Relaxed structures from a DFT study of Zn(hfac) adsorbed on Cu(111)

They can include metastable forms and reference structures, such as a clean host or a free molecule. Learned potentials proposed many of the starting structures, and made any amorphous part.

A slab (C5Cu100F6HO2Zn), relaxed in rev-vdW-DF2 with the first 50 atoms held:
115
Lattice="12.7551 0 0 -6.3776 11.0463 0 0 0 25" pbc="T T F"
Cu 1.275 0.736 6
Cu 3.826 0.736 6
Cu 6.378 0.736 6
Cu 8.929 0.736 6
Cu 11.48 0.736 6
Cu 0 2.946 6
Cu 2.551 2.946 6
Cu 5.102 2.946 6
Cu 7.653 2.946 6
Cu 10.204 2.946 6
Cu -1.276 5.155 6
Cu 1.275 5.155 6
Cu 3.826 5.155 6
Cu 6.378 5.155 6
Cu 8.929 5.155 6
Cu -2.551 7.364 6
Cu 0 7.364 6
Cu 2.551 7.364 6
Cu 5.102 7.364 6
Cu 7.653 7.364 6
Cu -3.827 9.573 6
Cu -1.276 9.573 6
Cu 1.275 9.573 6
Cu 3.826 9.573 6
Cu 6.378 9.573 6
Cu 0 0 8.083
Cu 2.551 0 8.083
Cu 5.102 0 8.083
Cu 7.653 0 8.083
Cu 10.204 0 8.083
Cu -1.276 2.209 8.083
Cu 1.276 2.209 8.083
Cu 3.826 2.209 8.083
Cu 6.378 2.209 8.083
Cu 8.929 2.209 8.083
Cu -2.551 4.418 8.083
Cu 0 4.418 8.083
Cu 2.551 4.418 8.083
Cu 5.102 4.418 8.083
Cu 7.653 4.418 8.083
Cu -3.827 6.628 8.083
Cu -1.276 6.628 8.083
Cu 1.275 6.628 8.083
Cu 3.826 6.628 8.083
Cu 6.378 6.628 8.083
Cu -5.102 8.837 8.083
Cu -2.551 8.837 8.083
Cu 0 8.837 8.083
Cu 2.551 8.837 8.083
Cu 5.102 8.837 8.083
Cu 7.648 1.473 10.148
Cu 6.375 3.683 10.114
Cu 5.096 5.89 10.15
Cu -0.004 1.475 10.154
Cu 2.549 1.476 10.154
Cu 5.101 1.478 10.156
Cu 10.201 1.474 10.153
Cu -1.279 3.684 10.153
Cu 1.27 3.685 10.153
Cu 3.826 3.686 10.152
Cu 8.924 3.685 10.151
Cu -2.555 5.891 10.156
Cu -0.003 5.893 10.154
Cu 2.551 5.891 10.159
Cu 7.647 5.889 10.156
Cu -3.829 8.102 10.152
Cu -1.277 8.102 10.154
Cu 1.272 8.102 10.154
Cu 3.821 8.103 10.153
Cu 6.373 8.101 10.153
Cu -5.105 10.311 10.153
Cu -2.554 10.311 10.152
Cu -0.002 10.314 10.156
Cu 2.548 10.311 10.153
Cu 5.098 10.312 10.154
Cu 1.267 0.74 12.214
Cu 3.818 0.74 12.213
Cu 6.374 0.74 12.227
Cu 8.923 0.74 12.218
Cu 11.472 0.74 12.219
Cu -0.008 2.949 12.217
Cu 7.649 2.943 12.196
Cu 10.198 2.947 12.217
Cu 2.541 2.95 12.214
Cu 5.092 2.956 12.209
Cu -1.282 5.158 12.217
Cu 1.268 5.159 12.22
Cu 3.818 5.16 12.238
Cu 6.359 5.158 12.206
Cu 8.924 5.157 12.225
Cu -2.558 7.368 12.216
Cu -0.006 7.368 12.218
Cu 2.544 7.368 12.219
Cu 5.093 7.369 12.214
Cu 7.644 7.369 12.212
Cu -3.834 9.577 12.214
Cu -1.282 9.578 12.216
Cu 1.269 9.577 12.217
Cu 3.819 9.578 12.217
Cu 6.37 9.578 12.214
Zn 6.364 3.679 14.212
O 7.542 4.687 15.478
O 5.64 2.544 15.677
C 7.718 4.367 16.692
F -2.787 5.12 16.736
C 6.088 2.541 16.864
F 5.598 0.244 17.215
C 7.075 3.361 17.422
C 8.792 5.231 17.391
F 8.424 6.53 17.374
C 5.418 1.469 17.754
F 4.09 1.701 17.835
H 7.347 3.216 18.463
F 8.998 4.873 18.678
F 5.914 1.447 19.011

A slab (C5Cu100F6HO2Zn), relaxed in rev-vdW-DF2 with the first 50 atoms held:
115
Lattice="12.7551 0 0 -6.3776 11.0463 0 0 0 25" pbc="T T F"
Cu 1.275 0.736 6
Cu 3.826 0.736 6
Cu 6.378 0.736 6
Cu 8.929 0.736 6
Cu 11.48 0.736 6
Cu 0 2.946 6
Cu 2.551 2.946 6
Cu 5.102 2.946 6
Cu 7.653 2.946 6
Cu 10.204 2.946 6
Cu -1.276 5.155 6
Cu 1.275 5.155 6
Cu 3.826 5.155 6
Cu 6.378 5.155 6
Cu 8.929 5.155 6
Cu -2.551 7.364 6
Cu 0 7.364 6
Cu 2.551 7.364 6
Cu 5.102 7.364 6
Cu 7.653 7.364 6
Cu -3.827 9.573 6
Cu -1.276 9.573 6
Cu 1.275 9.573 6
Cu 3.826 9.573 6
Cu 6.378 9.573 6
Cu 0 0 8.083
Cu 2.551 0 8.083
Cu 5.102 0 8.083
Cu 7.653 0 8.083
Cu 10.204 0 8.083
Cu -1.276 2.209 8.083
Cu 1.276 2.209 8.083
Cu 3.826 2.209 8.083
Cu 6.378 2.209 8.083
Cu 8.929 2.209 8.083
Cu -2.551 4.418 8.083
Cu 0 4.418 8.083
Cu 2.551 4.418 8.083
Cu 5.102 4.418 8.083
Cu 7.653 4.418 8.083
Cu -3.827 6.628 8.083
Cu -1.276 6.628 8.083
Cu 1.275 6.628 8.083
Cu 3.826 6.628 8.083
Cu 6.378 6.628 8.083
Cu -5.102 8.837 8.083
Cu -2.551 8.837 8.083
Cu 0 8.837 8.083
Cu 2.551 8.837 8.083
Cu 5.102 8.837 8.083
Cu 5.098 1.474 10.147
Cu 7.651 1.477 10.131
Cu -0.003 10.308 10.132
Cu 2.551 10.306 10.129
Cu -0.003 1.474 10.152
Cu 2.546 1.475 10.153
Cu 10.199 1.472 10.154
Cu -1.276 3.684 10.151
Cu 1.274 3.684 10.153
Cu 3.822 3.685 10.152
Cu 6.373 3.683 10.157
Cu 8.924 3.681 10.159
Cu -2.554 5.893 10.153
Cu -0.002 5.893 10.152
Cu 2.548 5.895 10.152
Cu 5.099 5.894 10.155
Cu 7.65 5.893 10.154
Cu -3.83 8.103 10.154
Cu -1.277 8.105 10.158
Cu 1.273 8.109 10.161
Cu 3.823 8.104 10.159
Cu 6.374 8.102 10.154
Cu -5.106 10.311 10.154
Cu -2.553 10.313 10.157
Cu 5.096 10.311 10.158
Cu 1.269 0.74 12.216
Cu 3.816 0.743 12.219
Cu 6.354 0.745 12.185
Cu 8.932 0.731 12.193
Cu 11.478 0.74 12.216
Cu -0.005 2.95 12.215
Cu 7.643 2.948 12.22
Cu 10.201 2.95 12.212
Cu 2.543 2.95 12.219
Cu 5.09 2.951 12.217
Cu -1.282 5.159 12.214
Cu 1.269 5.159 12.215
Cu 3.82 5.159 12.217
Cu 6.37 5.159 12.219
Cu 8.922 5.159 12.216
Cu -2.558 7.369 12.216
Cu -0.006 7.367 12.215
Cu 2.546 7.366 12.218
Cu 5.096 7.369 12.221
Cu 7.646 7.368 12.217
Cu -3.834 9.577 12.217
Cu -1.283 9.581 12.223
Cu 1.274 9.581 12.223
Cu 3.818 9.578 12.235
Cu 6.37 9.576 12.22
Zn 7.649 0.047 14.2
O 8.005 1.682 15.318
O 0.453 10.142 15.736
F 7.111 4.202 16.14
C 7.477 1.881 16.453
C 0.11 10.71 16.818
C 7.7 3.317 16.978
F 9.018 3.6 17.025
F -1.804 9.343 17.129
C 6.737 0.979 17.228
C -0.689 9.778 17.756
F 0.055 8.701 18.084
H 6.354 1.308 18.188
F 7.186 3.511 18.212
F -1.068 10.387 18.901

A slab (C5Cu100F6HO2Zn), relaxed in rev-vdW-DF2 with the first 50 atoms held:
115
Lattice="12.7551 0 0 -6.3776 11.0463 0 0 0 25" pbc="T T F"
Cu 1.275 0.736 6
Cu 3.826 0.736 6
Cu 6.378 0.736 6
Cu 8.929 0.736 6
Cu 11.48 0.736 6
Cu 0 2.946 6
Cu 2.551 2.946 6
Cu 5.102 2.946 6
Cu 7.653 2.946 6
Cu 10.204 2.946 6
Cu -1.276 5.155 6
Cu 1.275 5.155 6
Cu 3.826 5.155 6
Cu 6.378 5.155 6
Cu 8.929 5.155 6
Cu -2.551 7.364 6
Cu 0 7.364 6
Cu 2.551 7.364 6
Cu 5.102 7.364 6
Cu 7.653 7.364 6
Cu -3.827 9.573 6
Cu -1.276 9.573 6
Cu 1.275 9.573 6
Cu 3.826 9.573 6
Cu 6.378 9.573 6
Cu 0 0 8.083
Cu 2.551 0 8.083
Cu 5.102 0 8.083
Cu 7.653 0 8.083
Cu 10.204 0 8.083
Cu -1.276 2.209 8.083
Cu 1.276 2.209 8.083
Cu 3.826 2.209 8.083
Cu 6.378 2.209 8.083
Cu 8.929 2.209 8.083
Cu -2.551 4.418 8.083
Cu 0 4.418 8.083
Cu 2.551 4.418 8.083
Cu 5.102 4.418 8.083
Cu 7.653 4.418 8.083
Cu -3.827 6.628 8.083
Cu -1.276 6.628 8.083
Cu 1.275 6.628 8.083
Cu 3.826 6.628 8.083
Cu 6.378 6.628 8.083
Cu -5.102 8.837 8.083
Cu -2.551 8.837 8.083
Cu 0 8.837 8.083
Cu 2.551 8.837 8.083
Cu 5.102 8.837 8.083
Cu 2.545 1.472 10.149
Cu -1.28 8.1 10.148
Cu -2.554 10.31 10.113
Cu -0.003 10.313 10.149
Cu 0 1.472 10.159
Cu 5.097 1.471 10.156
Cu 7.649 1.473 10.157
Cu 10.202 1.475 10.154
Cu -1.279 3.683 10.154
Cu 1.27 3.685 10.153
Cu 3.822 3.682 10.153
Cu 6.375 3.683 10.152
Cu 8.927 3.683 10.154
Cu -2.554 5.895 10.156
Cu -0.003 5.893 10.153
Cu 2.547 5.893 10.154
Cu 5.099 5.893 10.153
Cu 7.651 5.892 10.152
Cu -3.828 8.107 10.157
Cu 1.272 8.102 10.153
Cu 3.823 8.103 10.154
Cu 6.375 8.104 10.154
Cu -5.103 10.314 10.152
Cu 2.548 10.312 10.153
Cu 5.097 10.313 10.153
Cu 1.266 0.741 12.239
Cu 3.807 0.74 12.202
Cu 6.373 0.738 12.225
Cu 8.922 0.739 12.217
Cu 11.473 0.74 12.22
Cu -0.007 2.95 12.219
Cu 7.646 2.949 12.216
Cu 10.198 2.949 12.218
Cu 2.542 2.951 12.213
Cu 5.093 2.951 12.212
Cu -1.282 5.159 12.217
Cu 1.269 5.159 12.217
Cu 3.819 5.16 12.214
Cu 6.371 5.159 12.214
Cu 8.922 5.159 12.216
Cu -2.555 7.367 12.226
Cu -0.005 7.367 12.218
Cu 2.544 7.368 12.219
Cu 5.094 7.368 12.214
Cu 7.644 7.368 12.212
Cu -3.837 9.585 12.213
Cu -1.277 9.571 12.191
Cu 1.27 9.575 12.218
Cu 3.819 9.576 12.217
Cu 6.368 9.578 12.214
Zn -2.55 10.315 14.208
O 4.877 0.409 15.473
O -3.063 9.052 15.657
C 5.144 0.08 16.668
F 7.271 1.132 16.674
C -2.572 9.075 16.827
F -2.694 6.721 17.108
C 6.108 1.07 17.361
F 5.568 2.307 17.381
C -1.693 10.013 17.382
C -3.041 7.887 17.697
F -4.385 7.909 17.824
H -1.363 9.877 18.406
F 6.396 0.719 18.634
F -2.505 7.902 18.937

A slab (C5Cu100F6HO2Zn), relaxed in rev-vdW-DF2 with the first 50 atoms held:
115
Lattice="12.7551 0 0 -6.3776 11.0463 0 0 0 25" pbc="T T F"
Cu 1.275 0.736 6
Cu 3.826 0.736 6
Cu 6.378 0.736 6
Cu 8.929 0.736 6
Cu 11.48 0.736 6
Cu 0 2.946 6
Cu 2.551 2.946 6
Cu 5.102 2.946 6
Cu 7.653 2.946 6
Cu 10.204 2.946 6
Cu -1.276 5.155 6
Cu 1.275 5.155 6
Cu 3.826 5.155 6
Cu 6.378 5.155 6
Cu 8.929 5.155 6
Cu -2.551 7.364 6
Cu 0 7.364 6
Cu 2.551 7.364 6
Cu 5.102 7.364 6
Cu 7.653 7.364 6
Cu -3.827 9.573 6
Cu -1.276 9.573 6
Cu 1.275 9.573 6
Cu 3.826 9.573 6
Cu 6.378 9.573 6
Cu 0 0 8.083
Cu 2.551 0 8.083
Cu 5.102 0 8.083
Cu 7.653 0 8.083
Cu 10.204 0 8.083
Cu -1.276 2.209 8.083
Cu 1.276 2.209 8.083
Cu 3.826 2.209 8.083
Cu 6.378 2.209 8.083
Cu 8.929 2.209 8.083
Cu -2.551 4.418 8.083
Cu 0 4.418 8.083
Cu 2.551 4.418 8.083
Cu 5.102 4.418 8.083
Cu 7.653 4.418 8.083
Cu -3.827 6.628 8.083
Cu -1.276 6.628 8.083
Cu 1.275 6.628 8.083
Cu 3.826 6.628 8.083
Cu 6.378 6.628 8.083
Cu -5.102 8.837 8.083
Cu -2.551 8.837 8.083
Cu 0 8.837 8.083
Cu 2.551 8.837 8.083
Cu 5.102 8.837 8.083
Cu 7.653 1.478 10.131
Cu -0.006 10.312 10.134
Cu 2.554 10.314 10.13
Cu -0.005 1.474 10.152
Cu 2.546 1.476 10.152
Cu 5.101 1.475 10.15
Cu 10.194 1.47 10.163
Cu -1.279 3.682 10.152
Cu 1.273 3.683 10.153
Cu 3.823 3.684 10.153
Cu 6.375 3.682 10.157
Cu 8.923 3.681 10.159
Cu -2.554 5.893 10.153
Cu -0.003 5.89 10.151
Cu 2.549 5.892 10.152
Cu 5.099 5.894 10.154
Cu 7.649 5.893 10.153
Cu -3.83 8.103 10.154
Cu -1.277 8.105 10.159
Cu 1.274 8.103 10.15
Cu 3.823 8.104 10.156
Cu 6.374 8.103 10.154
Cu -5.106 10.311 10.155
Cu -2.553 10.313 10.159
Cu 5.097 10.311 10.158
Cu 1.268 0.74 12.216
Cu 3.817 0.745 12.215
Cu 8.916 0.739 12.23
Cu 11.473 0.74 12.218
Cu 6.365 0.758 12.194
Cu -0.007 2.949 12.215
Cu 7.643 2.949 12.228
Cu 10.198 2.95 12.216
Cu 2.543 2.95 12.219
Cu 5.091 2.953 12.22
Cu -1.283 5.158 12.214
Cu 1.27 5.157 12.215
Cu 3.82 5.159 12.216
Cu 6.37 5.16 12.216
Cu 8.92 5.159 12.216
Cu -2.559 7.367 12.217
Cu -0.004 7.364 12.211
Cu 2.546 7.364 12.216
Cu 5.095 7.369 12.22
Cu 7.645 7.368 12.216
Cu -3.835 9.577 12.218
Cu -1.284 9.579 12.223
Cu 1.282 9.568 12.182
Cu 3.818 9.578 12.23
Cu 6.369 9.577 12.221
Zn 1.219 11.027 14.203
O -0.243 9.994 15.156
O 8.475 0.421 15.918
F -1.385 7.687 16.193
C -0.266 9.77 16.403
F -2.62 9.465 16.497
C -1.451 8.876 16.833
C 1.729 11.041 17.056
C 0.634 10.229 17.372
F 10.296 0.053 17.974
C 9.032 0.471 18.199
F -1.472 8.634 18.161
F 9.039 1.819 18.255
H 0.474 9.952 18.409
F 8.65 0.006 19.409
